Relaxed surfaces of Ag (Immm)

Miller indices refer to the conventional cell with roughly a = 2.9 Å, b = 20.1 Å, c = 28.4 Å. A slab's termination, or an adsorbate's site, needn't be the most stable one. Unless it was free, the lattice is the bulk crystal's, which may come from another functional.

A (103) slab (Ag180), relaxed in r2SCAN+rVV10 with the first 65 atoms held:
180
Lattice="17.8392 0 0 -6.5948 16.5755 0 0 0 25.0271" pbc="T T F"
Ag 6.923 2.191 10.737
Ag 8.558 4.561 10.744
Ag 10.17 6.937 10.744
Ag 11.768 9.333 10.737
Ag -4.467 11.69 10.738
Ag -2.89 14.062 10.73
Ag -1.269 16.405 10.738
Ag -0.135 6.946 11.145
Ag 1.472 9.357 11.137
Ag 3.094 11.748 11.137
Ag 4.741 14.133 11.145
Ag -1.73 4.468 11.166
Ag 6.453 16.531 11.166
Ag 4.121 2.309 11.513
Ag 5.78 4.684 11.525
Ag 7.414 7.072 11.529
Ag 9.029 9.474 11.525
Ag 10.623 11.893 11.513
Ag -5.653 14.266 11.502
Ag -4.101 16.554 11.502
Ag 10.228 0.059 11.941
Ag 14.97 7.05 11.941
Ag -1.275 9.47 11.929
Ag 0.339 11.872 11.925
Ag 1.974 14.26 11.929
Ag 11.855 2.39 11.952
Ag 13.407 4.677 11.952
Ag 1.301 2.412 12.288
Ag 3.013 4.81 12.309
Ag 4.66 7.195 12.317
Ag 6.281 9.586 12.317
Ag 7.889 11.998 12.309
Ag 9.484 14.475 12.288
Ag 7.425 0.177 12.717
Ag 9.023 2.539 12.716
Ag 10.644 4.881 12.724
Ag 12.221 7.253 12.716
Ag 13.825 9.611 12.717
Ag -2.416 12.006 12.71
Ag -0.804 14.382 12.71
Ag 0.259 4.891 13.105
Ag 1.907 7.32 13.105
Ag 3.528 9.709 13.105
Ag 5.148 12.097 13.105
Ag 6.796 14.527 13.105
Ag 4.627 0.303 13.493
Ag 6.225 2.664 13.492
Ag 7.86 5.035 13.499
Ag 9.472 7.411 13.499
Ag 11.07 9.806 13.492
Ag 12.674 12.164 13.493
Ag -3.588 14.536 13.485
Ag 12.35 0.429 13.922
Ag 15.411 4.942 13.922
Ag -0.833 7.419 13.9
Ag 0.774 9.831 13.893
Ag 2.396 12.222 13.893
Ag 4.043 14.607 13.9
Ag 1.796 0.452 14.257
Ag 3.423 2.782 14.269
Ag 5.081 5.157 14.281
Ag 6.716 7.546 14.284
Ag 8.331 9.947 14.281
Ag 9.924 12.367 14.269
Ag 11.488 14.74 14.257
Ag 10.406 1.611 7.32
Ag 11.999 3.962 7.345
Ag 13.594 6.311 7.32
Ag -2.645 8.688 7.306
Ag -1.048 11.077 7.303
Ag 0.565 13.455 7.303
Ag 2.194 15.821 7.306
Ag 1.718 4.047 7.699
Ag 3.326 6.412 7.654
Ag 4.921 8.763 7.657
Ag 6.516 11.115 7.654
Ag 8.119 13.483 7.699
Ag 7.634 1.737 7.987
Ag 9.242 4.104 7.986
Ag 10.848 6.471 7.986
Ag 12.452 8.84 7.987
Ag -3.79 11.207 7.993
Ag -2.192 13.589 7.994
Ag -0.57 15.954 7.993
Ag 0.573 6.518 8.331
Ag 2.174 8.892 8.327
Ag 3.786 11.269 8.327
Ag 5.4 13.634 8.331
Ag -1.004 4.131 8.45
Ag 7.035 15.981 8.45
Ag 4.867 1.853 8.723
Ag 6.506 4.22 8.729
Ag 8.119 6.594 8.719
Ag 9.729 8.97 8.729
Ag 11.322 11.368 8.723
Ag -4.927 13.729 8.792
Ag -3.334 16.078 8.792
Ag -2.138 6.585 9.149
Ag -0.529 8.977 9.128
Ag 1.08 11.369 9.124
Ag 2.708 13.748 9.128
Ag 4.335 16.128 9.149
Ag 12.556 1.897 9.207
Ag 14.123 4.208 9.207
Ag 2.106 1.965 9.531
Ag 3.792 4.327 9.511
Ag 5.409 6.699 9.513
Ag 7.02 9.073 9.513
Ag 8.625 11.453 9.511
Ag 10.197 13.892 9.531
Ag 9.724 2.062 9.993
Ag 11.343 4.407 10.002
Ag 12.923 6.778 9.993
Ag -3.302 9.128 9.987
Ag -1.704 11.52 9.982
Ag -0.09 13.9 9.982
Ag 1.542 16.269 9.987
Ag 0.982 4.416 10.362
Ag 2.617 6.845 10.35
Ag 4.237 9.228 10.353
Ag 5.852 11.614 10.35
Ag 7.504 14.03 10.362
Ag 9.49 0.526 14.671
Ag 11.149 2.862 14.654
Ag 12.707 5.159 14.654
Ag 14.264 7.563 14.671
Ag -1.977 9.959 14.68
Ag -0.364 12.349 14.677
Ag 1.26 14.731 14.68
Ag 0.574 2.895 14.994
Ag 2.31 5.3 15.048
Ag 7.174 12.47 15.048
Ag 8.767 14.972 14.994
Ag 3.949 7.686 15.061
Ag 5.563 10.065 15.061
Ag 6.655 0.671 15.513
Ag 8.257 3.033 15.501
Ag 9.888 5.394 15.492
Ag 11.479 7.783 15.501
Ag 13.081 10.144 15.513
Ag -3.152 12.514 15.507
Ag -1.548 14.878 15.507
Ag -0.448 5.432 15.873
Ag 1.174 7.844 15.909
Ag 2.782 10.215 15.912
Ag 4.391 12.585 15.909
Ag 6.031 14.984 15.873
Ag 3.919 0.773 16.276
Ag 5.512 3.142 16.275
Ag 7.149 5.514 16.28
Ag 8.764 7.895 16.28
Ag 10.363 10.293 16.275
Ag 11.975 12.648 16.276
Ag -4.29 15.012 16.264
Ag 11.531 0.83 16.627
Ag 14.736 5.555 16.627
Ag -1.511 7.929 16.716
Ag 0.078 10.317 16.706
Ag 1.688 12.689 16.706
Ag 3.319 15.048 16.716
Ag 1.128 0.921 16.931
Ag 10.806 15.187 16.931
Ag 2.77 3.253 17.01
Ag 4.406 5.628 17.041
Ag 6.035 8.008 17.047
Ag 7.645 10.401 17.041
Ag 9.246 12.799 17.01
Ag 8.777 0.975 17.349
Ag 10.423 3.321 17.278
Ag 12.012 5.664 17.278
Ag 13.584 8.06 17.349
Ag -2.665 10.439 17.363
Ag -1.056 12.818 17.365
Ag 0.56 15.193 17.363
Ag 0.07 3.426 17.659
Ag 1.661 5.782 17.739
Ag 6.486 12.894 17.739
Ag 8.088 15.244 17.659
Ag 3.291 8.139 17.753
Ag 4.899 10.509 17.753

A (132) slab (Ag180), relaxed in r2SCAN+rVV10:
180
Lattice="17.3676 0 0 5.1006 18.0397 0 0 0 26.7359" pbc="T T F"
Ag 7.526 15.035 7.395
Ag 8.176 17.771 7.796
Ag 8.516 10.2 8.095
Ag 4.261 12.787 8.108
Ag 3.714 2.465 8.213
Ag 9.203 12.931 8.366
Ag 4.952 15.516 8.436
Ag 8.732 2.658 8.506
Ag 4.418 5.184 8.524
Ag 9.887 15.688 8.723
Ag 9.467 5.374 8.814
Ag 5.193 7.908 8.79
Ag 18.363 10.563 8.817
Ag 14.147 13.127 8.814
Ag 5.896 10.645 9.049
Ag 5.433 0.412 9.106
Ag 10.154 8.11 9.094
Ag 19.065 13.304 9.127
Ag 14.822 15.864 9.163
Ag 10.897 10.878 9.401
Ag 6.625 13.392 9.43
Ag 10.38 0.568 9.485
Ag 6.129 3.149 9.462
Ag 15.106 8.286 9.521
Ag 19.766 16.047 9.534
Ag 1.884 5.725 9.596
Ag 11.563 13.631 9.75
Ag 11.159 3.308 9.799
Ag 6.869 5.868 9.79
Ag 2.627 8.436 9.793
Ag 15.782 11.034 9.796
Ag 7.249 16.23 9.886
Ag 11.878 6.072 10.117
Ag 16.509 13.806 10.143
Ag 12.219 16.378 10.134
Ag 7.566 8.58 10.151
Ag 3.35 11.163 10.168
Ag 2.712 0.944 10.304
Ag 12.531 8.802 10.48
Ag 17.197 16.582 10.513
Ag 7.754 1.049 10.552
Ag 16.722 6.199 10.625
Ag 8.264 11.369 10.584
Ag 4.036 14.005 10.616
Ag 3.417 3.664 10.711
Ag 12.789 1.277 10.896
Ag 17.447 8.907 10.894
Ag 13.199 11.521 10.889
Ag 22.095 16.847 10.945
Ag 8.487 3.836 10.982
Ag 4.248 6.399 11.018
Ag 8.97 14.13 10.957
Ag 13.496 4.013 11.243
Ag 9.256 6.58 11.322
Ag 4.997 9.14 11.328
Ag 18.114 11.72 11.331
Ag 13.878 14.304 11.321
Ag 9.632 16.893 11.325
Ag 14.191 6.692 11.627
Ag 5.158 1.619 11.727
Ag 9.961 9.326 11.674
Ag 5.684 11.904 11.681
Ag 18.794 14.519 11.706
Ag 14.571 17.066 11.689
Ag 10.177 1.779 12.046
Ag 14.864 9.472 12.042
Ag 10.647 12.075 12.049
Ag 19.547 17.354 12.035
Ag 5.901 4.351 12.103
Ag 19.026 6.851 12.127
Ag 6.384 14.668 12.075
Ag 10.963 4.511 12.404
Ag 6.664 7.081 12.449
Ag 19.785 9.639 12.431
Ag 15.552 12.232 12.434
Ag 11.314 14.829 12.432
Ag 7.042 17.432 12.46
Ag 11.646 7.257 12.778
Ag 7.371 9.824 12.806
Ag 20.487 12.437 12.808
Ag 16.241 15.004 12.813
Ag 11.974 17.583 12.81
Ag 2.503 2.126 12.88
Ag 7.571 2.282 13.185
Ag 16.49 7.308 13.22
Ag 12.302 10.005 13.164
Ag 8.055 12.581 13.183
Ag 21.18 15.248 13.189
Ag 16.977 17.766 13.151
Ag 3.252 4.85 13.268
Ag 16.811 0.001 13.516
Ag 12.682 2.459 13.468
Ag 17.222 10.101 13.547
Ag 8.362 5.027 13.551
Ag 4.057 7.583 13.585
Ag 12.979 12.768 13.553
Ag 8.732 15.344 13.572
Ag 13.431 5.183 13.856
Ag 9.06 7.766 13.926
Ag 4.793 10.345 13.923
Ag 17.914 12.912 13.928
Ag 13.663 15.525 13.93
Ag 4.287 0.052 13.958
Ag 9.269 0.228 14.287
Ag 4.97 2.799 14.332
Ag 13.992 7.917 14.276
Ag 9.72 10.52 14.304
Ag 5.482 13.117 14.302
Ag 18.617 15.71 14.305
Ag 14.275 0.458 14.609
Ag 10.032 2.958 14.633
Ag 5.756 5.531 14.689
Ag 18.854 7.995 14.7
Ag 14.65 10.681 14.661
Ag 10.387 13.274 14.687
Ag 6.17 15.877 14.694
Ag 10.776 5.69 15.009
Ag 6.463 8.283 15.047
Ag 19.607 10.83 15.03
Ag 1.742 0.618 15.109
Ag 15.35 13.445 15.055
Ag 11.073 16.023 15.062
Ag 6.678 0.729 15.414
Ag 11.402 8.456 15.411
Ag 7.156 11.045 15.415
Ag 20.288 13.629 15.404
Ag 16.037 16.209 15.407
Ag 2.438 3.296 15.493
Ag 11.685 0.91 15.718
Ag 7.447 3.474 15.754
Ag 3.145 6.032 15.84
Ag 16.307 8.502 15.791
Ag 12.064 11.219 15.779
Ag 7.835 13.828 15.847
Ag 20.955 16.442 15.842
Ag 12.517 3.645 16.025
Ag 16.579 1.11 16.111
Ag 16.998 11.344 16.12
Ag 8.179 6.261 16.184
Ag 3.837 8.767 16.223
Ag 12.77 13.98 16.152
Ag 8.503 16.547 16.255
Ag 13.221 6.365 16.432
Ag 4.056 1.238 16.619
Ag 8.815 8.971 16.602
Ag 4.525 11.543 16.593
Ag 17.684 14.186 16.568
Ag 13.468 16.769 16.585
Ag 9.065 1.441 16.945
Ag 4.774 4.001 16.937
Ag 13.785 9.119 16.85
Ag 5.252 14.315 16.939
Ag 18.407 16.913 16.943
Ag 9.471 11.718 16.986
Ag 14.05 1.585 17.14
Ag 18.635 9.302 17.202
Ag 5.928 17.063 17.215
Ag 9.805 4.16 17.274
Ag 5.553 6.741 17.251
Ag 14.409 11.957 17.306
Ag 10.137 14.471 17.335
Ag 10.5 6.897 17.63
Ag 6.212 9.485 17.573
Ag 19.336 12.045 17.609
Ag 10.88 17.239 17.642
Ag 15.138 14.704 17.687
Ag 6.466 1.935 17.922
Ag 6.887 12.222 17.922
Ag 20.039 14.786 17.919
Ag 15.841 17.441 17.946
Ag 11.148 9.661 18.012
Ag 11.515 2.126 18.212
Ag 7.201 4.652 18.23
Ag 16.082 9.833 18.3
Ag 11.831 12.418 18.37
Ag 12.22 4.844 18.523
Ag 16.773 12.562 18.628
Ag 12.518 15.149 18.641
Ag 12.858 7.578 18.94
Ag 13.508 10.314 19.341

A (010) slab (Ag90), relaxed in r2SCAN+rVV10:
90
Lattice="2.8815 0 0 0 28.2319 0 0 0 38.9915" pbc="T T F"
Ag 0 12.036 7.367
Ag 0 16.195 7.367
Ag 1.441 14.116 8.636
Ag 1.441 10.007 8.716
Ag 1.441 18.225 8.716
Ag 0 8.018 10.141
Ag 0 20.214 10.141
Ag 0 12.093 10.15
Ag 0 16.139 10.15
Ag 1.441 6.033 11.563
Ag 1.441 10.055 11.584
Ag 1.441 14.116 11.561
Ag 1.441 18.176 11.584
Ag 1.441 22.199 11.563
Ag 0 4.09 13.035
Ag 0 8.042 13.04
Ag 0 12.089 13.014
Ag 0 16.143 13.014
Ag 0 20.19 13.04
Ag 0 24.142 13.035
Ag 1.441 6.016 14.499
Ag 1.441 10.073 14.47
Ag 1.441 14.116 14.451
Ag 1.441 18.159 14.47
Ag 1.441 22.216 14.499
Ag 0 3.923 15.846
Ag 0 24.309 15.846
Ag 0 8.057 15.921
Ag 0 12.101 15.904
Ag 0 16.131 15.904
Ag 0 20.174 15.921
Ag 1.441 1.913 17.218
Ag 1.441 26.319 17.218
Ag 1.441 6.022 17.338
Ag 1.441 14.116 17.348
Ag 1.441 22.21 17.338
Ag 1.441 10.1 17.372
Ag 1.441 18.132 17.372
Ag 0 0 18.691
Ag 0 3.965 18.713
Ag 0 24.267 18.713
Ag 0 8.09 18.802
Ag 0 12.133 18.814
Ag 0 16.099 18.814
Ag 0 20.142 18.802
Ag 1.441 1.983 20.178
Ag 1.441 6.026 20.189
Ag 1.441 22.206 20.189
Ag 1.441 26.249 20.178
Ag 1.441 10.151 20.278
Ag 1.441 14.116 20.301
Ag 1.441 18.081 20.278
Ag 0 0 21.643
Ag 0 4.016 21.619
Ag 0 24.216 21.619
Ag 0 8.094 21.653
Ag 0 20.138 21.653
Ag 0 12.203 21.773
Ag 0 16.029 21.773
Ag 1.441 2.015 23.087
Ag 1.441 6.059 23.07
Ag 1.441 10.193 23.146
Ag 1.441 18.039 23.146
Ag 1.441 22.173 23.07
Ag 1.441 26.216 23.087
Ag 0 0 24.54
Ag 0 4.043 24.522
Ag 0 8.1 24.493
Ag 0 20.132 24.493
Ag 0 24.189 24.522
Ag 1.441 2.027 25.978
Ag 1.441 6.074 25.951
Ag 1.441 10.026 25.956
Ag 1.441 18.206 25.956
Ag 1.441 22.158 25.951
Ag 1.441 26.205 25.978
Ag 0 0 27.43
Ag 0 4.06 27.408
Ag 0 8.083 27.428
Ag 0 20.149 27.428
Ag 0 24.171 27.408
Ag 1.441 2.023 28.841
Ag 1.441 26.208 28.841
Ag 1.441 6.098 28.851
Ag 1.441 22.134 28.851
Ag 0 4.109 30.275
Ag 0 24.123 30.275
Ag 0 0 30.355
Ag 1.441 2.079 31.625
Ag 1.441 26.152 31.625

A (112) slab (Ag180), relaxed in r2SCAN+rVV10 with the first 77 atoms held:
180
Lattice="17.3676 0 0 6.0568 16.7796 0 0 0 26.7865" pbc="T T F"
Ag 6.909 15.831 11.147
Ag 11.658 1.283 11.184
Ag 4.952 3.667 11.198
Ag 15.906 5.999 11.2
Ag 9.274 8.478 11.185
Ag 20.057 10.843 11.193
Ag 13.472 13.28 11.184
Ag 6.623 1.402 11.587
Ag 10.953 6.155 11.587
Ag 4.337 8.55 11.59
Ag 15.138 10.954 11.588
Ag 8.547 13.42 11.573
Ag 19.38 15.785 11.576
Ag 12.657 3.846 11.983
Ag 5.957 6.242 11.993
Ag 16.789 8.608 11.997
Ag 10.199 11.073 11.982
Ag 21 13.477 11.979
Ag 14.384 15.872 11.983
Ag 14.328 1.58 12.371
Ag 7.621 3.964 12.385
Ag 18.427 6.196 12.423
Ag 11.864 8.747 12.385
Ag 5.28 11.184 12.377
Ag 16.063 13.549 12.385
Ag 9.431 16.028 12.37
Ag 9.263 1.667 12.784
Ag 13.556 6.428 12.785
Ag 6.922 8.853 12.783
Ag 17.721 11.212 12.791
Ag 11.123 13.665 12.78
Ag 21.979 16.134 12.757
Ag 4.204 1.806 13.184
Ag 15.315 4.097 13.181
Ag 8.577 6.542 13.184
Ag 19.358 8.858 13.204
Ag 12.788 11.342 13.183
Ag 6.218 13.825 13.162
Ag 16.998 16.141 13.182
Ag 10.256 4.237 13.581
Ag 3.597 6.549 13.608
Ag 14.452 9.018 13.586
Ag 7.854 11.471 13.574
Ag 18.654 13.83 13.582
Ag 12.02 16.255 13.58
Ag 7.148 16.487 13.943
Ag 11.897 1.939 13.98
Ag 5.191 4.323 13.994
Ag 16.145 6.655 13.995
Ag 9.513 9.134 13.981
Ag 20.296 11.499 13.989
Ag 13.711 13.936 13.98
Ag 6.862 2.057 14.383
Ag 11.192 6.811 14.382
Ag 4.576 9.206 14.386
Ag 15.377 11.61 14.383
Ag 8.786 14.075 14.368
Ag 19.619 16.441 14.372
Ag 12.896 4.502 14.778
Ag 6.196 6.898 14.789
Ag 17.028 9.264 14.793
Ag 10.438 11.729 14.778
Ag 21.239 14.133 14.775
Ag 14.623 16.528 14.779
Ag 14.567 2.236 15.167
Ag 7.86 4.62 15.181
Ag 18.666 6.852 15.219
Ag 12.103 9.403 15.181
Ag 5.519 11.84 15.172
Ag 16.302 14.205 15.18
Ag 9.67 16.684 15.166
Ag 16.161 0.011 15.553
Ag 9.502 2.323 15.58
Ag 13.795 7.084 15.581
Ag 7.161 9.509 15.579
Ag 17.96 11.868 15.587
Ag 11.362 14.321 15.575
Ag 17.28 9.904 7.374
Ag 18.899 7.614 7.749
Ag 16.582 14.831 7.726
Ag 3.892 0.462 7.75
Ag 11.567 14.934 8.048
Ag 9.797 2.937 8.133
Ag 18.2 12.52 8.05
Ag 3.153 5.333 8.194
Ag 11.419 0.639 8.443
Ag 19.869 10.226 8.413
Ag 13.231 12.636 8.42
Ag 4.731 3.049 8.494
Ag 6.68 15.012 8.494
Ag 6.433 0.776 8.794
Ag 4.133 7.924 8.82
Ag 14.867 10.288 8.784
Ag 8.325 12.708 8.818
Ag 19.159 15.135 8.797
Ag 10.733 5.495 8.875
Ag 14.157 15.229 9.114
Ag 12.408 3.217 9.177
Ag 5.739 5.617 9.223
Ag 16.451 7.901 9.171
Ag 9.952 10.388 9.217
Ag 20.79 12.828 9.169
Ag 7.385 3.348 9.545
Ag 15.795 12.862 9.531
Ag 14.038 0.943 9.62
Ag 18.14 5.629 9.645
Ag 11.606 8.082 9.591
Ag 5.061 10.511 9.557
Ag 9.205 15.312 9.557
Ag 13.35 5.806 9.928
Ag 10.881 12.964 9.922
Ag 8.99 0.991 9.952
Ag 6.708 8.201 9.963
Ag 17.457 10.554 10.02
Ag 21.715 15.448 9.977
Ag 8.339 5.918 10.332
Ag 12.539 10.654 10.318
Ag 5.962 13.1 10.344
Ag 3.948 1.14 10.429
Ag 14.975 3.508 10.387
Ag 19.107 8.219 10.439
Ag 16.732 15.482 10.409
Ag 14.192 8.349 10.747
Ag 7.606 10.771 10.734
Ag 9.977 3.588 10.813
Ag 18.409 13.173 10.797
Ag 11.789 15.586 10.786
Ag 3.349 5.891 10.879
Ag 15.565 4.75 15.943
Ag 6.466 14.471 15.935
Ag 11.203 0.03 16.015
Ag 4.537 2.432 15.995
Ag 8.838 7.192 15.962
Ag 19.619 9.559 16.017
Ag 13.033 12.002 15.973
Ag 6.253 0.138 16.435
Ag 10.531 4.91 16.413
Ag 3.859 7.234 16.394
Ag 14.692 9.693 16.379
Ag 8.114 12.137 16.354
Ag 18.885 14.462 16.425
Ag 1.363 0.297 16.76
Ag 12.14 2.569 16.822
Ag 5.49 4.971 16.758
Ag 16.386 7.328 16.759
Ag 9.778 9.794 16.753
Ag 20.51 12.157 16.805
Ag 13.975 14.605 16.837
Ag 13.768 0.277 17.176
Ag 7.112 2.694 17.228
Ag 11.429 7.446 17.242
Ag 4.79 9.853 17.196
Ag 15.686 12.304 17.231
Ag 9.06 14.73 17.232
Ag 8.827 0.403 17.576
Ag 13.101 5.126 17.578
Ag 6.425 7.546 17.572
Ag 17.323 10.007 17.602
Ag 10.71 12.404 17.633
Ag 21.446 14.748 17.565
Ag 3.934 0.479 17.912
Ag 14.795 2.85 17.878
Ag 8.114 5.28 17.929
Ag 18.913 7.659 17.922
Ag 16.539 14.895 17.908
Ag 12.325 10.023 18.048
Ag 5.716 12.46 17.957
Ag 16.35 0.558 18.237
Ag 9.734 2.978 18.252
Ag 13.97 7.72 18.387
Ag 7.343 10.152 18.355
Ag 11.65 14.95 18.35
Ag 15.658 5.44 18.656
Ag 9.015 7.866 18.672
Ag 13.298 12.62 18.718
Ag 6.671 15.061 18.659
Ag 14.922 10.321 19.09
Ag 8.292 12.747 19.082
Ag 16.553 8.025 19.412
Ag 9.916 10.442 19.443

A (103) slab (Ag180), relaxed in r2SCAN+rVV10:
180
Lattice="17.8392 0 0 -6.5948 16.5755 0 0 0 25.0251" pbc="T T F"
Ag 10.183 0.067 7.332
Ag 14.946 7.089 7.332
Ag -1.3 9.499 7.288
Ag 0.306 11.894 7.282
Ag 1.938 14.272 7.288
Ag 11.77 2.43 7.414
Ag 13.338 4.741 7.414
Ag 3.067 4.859 7.646
Ag 4.668 7.208 7.63
Ag 6.273 9.573 7.63
Ag 7.863 11.93 7.646
Ag 1.51 2.509 7.723
Ag 9.472 14.245 7.723
Ag 7.411 0.185 8.008
Ag 9.01 2.552 8.02
Ag 12.204 7.261 8.02
Ag 13.813 9.621 8.008
Ag -2.428 12.01 8.008
Ag -0.812 14.392 8.008
Ag 10.617 4.899 8.056
Ag 1.92 7.341 8.294
Ag 3.529 9.708 8.3
Ag 5.133 12.078 8.294
Ag 0.303 4.947 8.36
Ag 6.76 14.465 8.36
Ag 6.262 2.669 8.735
Ag 7.87 5.039 8.729
Ag 9.472 7.4 8.729
Ag 11.079 9.771 8.735
Ag 4.644 0.303 8.757
Ag 12.679 12.148 8.757
Ag -3.563 14.519 8.776
Ag -0.778 7.409 9.115
Ag 0.823 9.807 9.1
Ag 2.436 12.185 9.1
Ag 4.073 14.56 9.115
Ag 12.326 0.373 9.215
Ag 15.455 4.985 9.215
Ag 3.533 2.771 9.537
Ag 5.15 5.146 9.5
Ag 6.754 7.52 9.496
Ag 8.366 9.888 9.5
Ag 9.976 12.269 9.537
Ag 1.868 0.429 9.553
Ag 11.536 14.681 9.553
Ag 9.539 0.521 10.017
Ag 14.287 7.52 10.017
Ag -1.945 9.92 9.991
Ag -0.331 12.326 9.988
Ag 1.308 14.715 9.991
Ag 11.173 2.853 10.074
Ag 12.724 5.14 10.074
Ag 0.626 2.892 10.326
Ag 2.348 5.286 10.337
Ag 3.97 7.668 10.326
Ag 5.588 10.053 10.326
Ag 7.201 12.44 10.337
Ag 8.789 14.925 10.326
Ag 6.726 0.651 10.748
Ag 8.322 3.021 10.747
Ag 11.513 7.726 10.747
Ag 13.126 10.085 10.748
Ag 9.933 5.364 10.768
Ag -3.1 12.465 10.752
Ag -1.484 14.848 10.752
Ag -0.422 5.381 11.121
Ag 1.215 7.8 11.107
Ag 2.831 10.181 11.107
Ag 4.447 12.563 11.107
Ag 6.089 14.978 11.121
Ag 3.945 0.776 11.548
Ag 5.529 3.15 11.523
Ag 7.151 5.523 11.521
Ag 8.757 7.89 11.521
Ag 10.361 10.274 11.523
Ag 11.981 12.623 11.548
Ag -4.274 15.001 11.531
Ag -1.508 7.885 11.943
Ag 0.098 10.293 11.935
Ag 1.717 12.679 11.935
Ag 3.361 15.061 11.943
Ag 11.683 0.889 11.993
Ag 14.738 5.392 11.993
Ag 1.101 0.926 12.278
Ag 2.728 3.259 12.298
Ag 4.381 5.639 12.298
Ag 6.007 8.027 12.293
Ag 7.625 10.42 12.298
Ag 9.225 12.836 12.298
Ag 10.791 15.21 12.278
Ag 8.828 1.004 12.727
Ag 10.455 3.337 12.747
Ag 12.009 5.628 12.747
Ag 13.576 8.001 12.727
Ag -2.663 10.418 12.727
Ag -1.045 12.811 12.732
Ag 0.58 15.199 12.727
Ag -0.127 3.374 13.032
Ag 8.063 15.446 13.032
Ag 1.601 5.777 13.082
Ag 3.244 8.158 13.09
Ag 4.863 10.545 13.09
Ag 6.469 12.953 13.082
Ag 6.027 1.112 13.503
Ag 7.611 3.486 13.477
Ag 9.235 5.837 13.494
Ag 10.819 8.215 13.477
Ag 12.439 10.564 13.503
Ag -3.795 12.948 13.504
Ag -2.19 15.315 13.504
Ag -1.128 5.86 13.904
Ag 0.515 8.275 13.918
Ag 2.13 10.657 13.918
Ag 3.746 13.038 13.918
Ag 5.383 15.457 13.904
Ag 3.234 1.241 14.278
Ag 4.83 3.611 14.277
Ag 6.445 5.99 14.273
Ag 8.062 8.373 14.273
Ag 9.675 10.753 14.277
Ag 11.287 13.111 14.278
Ag -4.971 15.474 14.257
Ag 10.93 1.37 14.699
Ag 14.012 5.913 14.699
Ag -2.24 8.398 14.688
Ag -0.626 10.785 14.699
Ag 0.992 13.17 14.699
Ag 2.613 15.552 14.688
Ag 0.383 1.409 14.951
Ag 2.017 3.741 15.008
Ag 3.653 6.123 15.035
Ag 5.292 8.512 15.037
Ag 6.906 10.918 15.035
Ag 8.514 13.318 15.008
Ag 10.077 15.698 14.951
Ag 8.023 1.491 15.488
Ag 9.688 3.833 15.472
Ag 11.264 6.156 15.472
Ag 12.825 8.569 15.488
Ag -3.405 10.95 15.525
Ag -1.793 13.318 15.529
Ag -0.189 15.691 15.525
Ag -0.77 3.89 15.81
Ag 7.346 15.853 15.81
Ag 0.889 6.278 15.91
Ag 2.525 8.653 15.925
Ag 4.138 11.031 15.925
Ag 5.74 13.429 15.91
Ag 8.524 6.319 16.249
Ag 5.294 1.593 16.291
Ag 6.912 3.959 16.268
Ag 10.121 8.689 16.268
Ag 11.721 11.067 16.291
Ag -4.511 13.438 16.296
Ag -2.909 15.799 16.296
Ag -1.799 6.373 16.665
Ag -0.172 8.76 16.731
Ag 1.432 11.13 16.725
Ag 3.042 13.497 16.731
Ag 4.658 15.891 16.665
Ag 2.546 1.711 17.005
Ag 4.145 4.078 17.017
Ag 5.774 6.446 17.017
Ag 7.389 8.828 17.017
Ag 8.988 11.217 17.017
Ag 10.596 13.577 17.005
Ag -5.656 15.939 16.969
Ag 10.046 1.754 17.302
Ag 13.329 6.593 17.302
Ag -2.902 8.908 17.379
Ag -1.312 11.265 17.395
Ag 0.293 13.63 17.395
Ag 1.895 15.979 17.379
Ag -0.214 1.833 17.611
Ag 9.462 16.096 17.611
Ag 1.373 4.195 17.694
Ag 3.024 6.566 17.737
Ag 4.656 8.943 17.743
Ag 6.261 11.339 17.737
Ag 7.854 13.749 17.694
